Relaxed structures: Pm-3m HoTl(110) on F-43m InSb(110)

3 cells of HoTl(110) on 2 of InSb(110), with [1-11] along [001]; the film is strained by +1.0% and +1.0% in the plane and −0.9% along its normal. The learned potential PET-MAD placed the film on the substrate, for up to three pairs of terminations. DFT then relaxed up to 6 Å on each side of the interface, with the rest of the substrate held and the rest of the film rigid, and the same atoms of each slab alone.

The interface (15 Ho, 20 In, 20 Sb and 15 Tl atoms), relaxed in r2SCAN+rVV10:
70
Lattice="0 6.5275 0 -9.2313 0 0 0 0 48" pbc="T T F"
Sb -4.616 5.098 6.822
Sb 0 5.098 6.822
In -6.927 3.734 7.64
In -2.311 3.734 7.64
In -9.225 6.472 9.323
In -4.609 6.472 9.323
Sb -6.917 1.583 9.418
Sb -2.302 1.583 9.418
In -6.923 3.264 11.692
In -2.308 3.264 11.692
Sb -4.616 4.896 11.692
Sb 0 4.896 11.692
In -4.616 0 14
In 0 0 14
Sb -6.923 1.632 14
Sb -2.308 1.632 14
In -6.923 3.264 16.307
In -2.308 3.264 16.307
Sb -4.616 4.896 16.307
Sb 0 4.896 16.307
In -4.616 0 18.615
In 0 0 18.615
Sb -6.923 1.632 18.615
Sb -2.308 1.632 18.615
In -6.923 3.264 20.923
In -2.308 3.264 20.923
Sb -4.616 4.896 20.923
Sb 0 4.896 20.923
In -4.616 0 23.231
In 0 0 23.231
Sb -6.923 1.632 23.231
Sb -2.308 1.632 23.231
In -6.91 3.309 25.479
Sb -9.228 4.912 25.541
Sb -4.577 4.861 25.507
In -2.252 3.196 25.621
In -4.894 6.343 27.848
Sb -2.43 1.46 27.932
Sb -7.036 1.949 27.95
In -9.09 6.321 28.007
Ho -7.916 4.048 30.19
Ho -4.834 1.828 30.261
Tl -1.747 3.215 30.311
Tl -4.842 4.995 30.448
Ho -1.814 6.289 30.483
Tl -7.99 0.765 30.804
Tl -3.374 0.822 33.09
Ho -0.365 2.03 33.084
Tl -6.489 2.903 33.055
Ho -3.392 4.039 33.065
Tl -0.264 5.215 33.068
Ho -6.397 6.166 33.109
Tl -8.007 0.801 35.714
Ho -4.93 1.889 35.714
Tl -1.853 2.977 35.714
Ho -8.007 4.065 35.714
Tl -4.93 5.153 35.714
Ho -1.853 6.241 35.714
Tl -3.389 0.812 38.357
Ho -0.313 1.893 38.357
Tl -6.466 2.988 38.357
Ho -3.39 4.069 38.357
Tl -0.312 5.163 38.357
Ho -6.467 6.245 38.357
Ho -4.932 1.896 41.018
Ho -8.009 4.071 41.018
Ho -1.855 6.247 41.018
Tl -8.008 0.804 41.133
Tl -1.854 2.98 41.133
Tl -4.931 5.156 41.133

The strained slab of Pm-3m HoTl(110) alone (15 Ho and 15 Tl atoms), relaxed in r2SCAN+rVV10:
30
Lattice="0 6.5275 0 -9.2313 0 0 0 0 24" pbc="T T F"
Tl -8.042 0.785 6.598
Tl -1.888 2.967 6.608
Tl -4.971 5.144 6.595
Ho -8.047 4.046 6.739
Ho -1.897 6.222 6.747
Ho -4.973 1.873 6.751
Tl -3.444 0.765 9.376
Ho -0.365 1.846 9.376
Tl -6.524 2.942 9.376
Ho -3.441 4.028 9.378
Tl -0.362 5.11 9.373
Ho -6.517 6.203 9.377
Tl -8.05 0.763 12.005
Ho -4.973 1.851 12.005
Tl -1.896 2.939 12.005
Ho -8.05 4.026 12.005
Tl -4.973 5.114 12.005
Ho -1.896 6.202 12.005
Tl -3.432 0.773 14.647
Ho -0.356 1.855 14.648
Tl -6.509 2.949 14.647
Ho -3.433 4.031 14.648
Tl -0.354 5.125 14.647
Ho -6.51 6.206 14.648
Ho -4.975 1.857 17.309
Ho -8.052 4.033 17.309
Ho -1.898 6.209 17.309
Tl -8.051 0.765 17.423
Tl -1.897 2.941 17.423
Tl -4.974 5.117 17.423
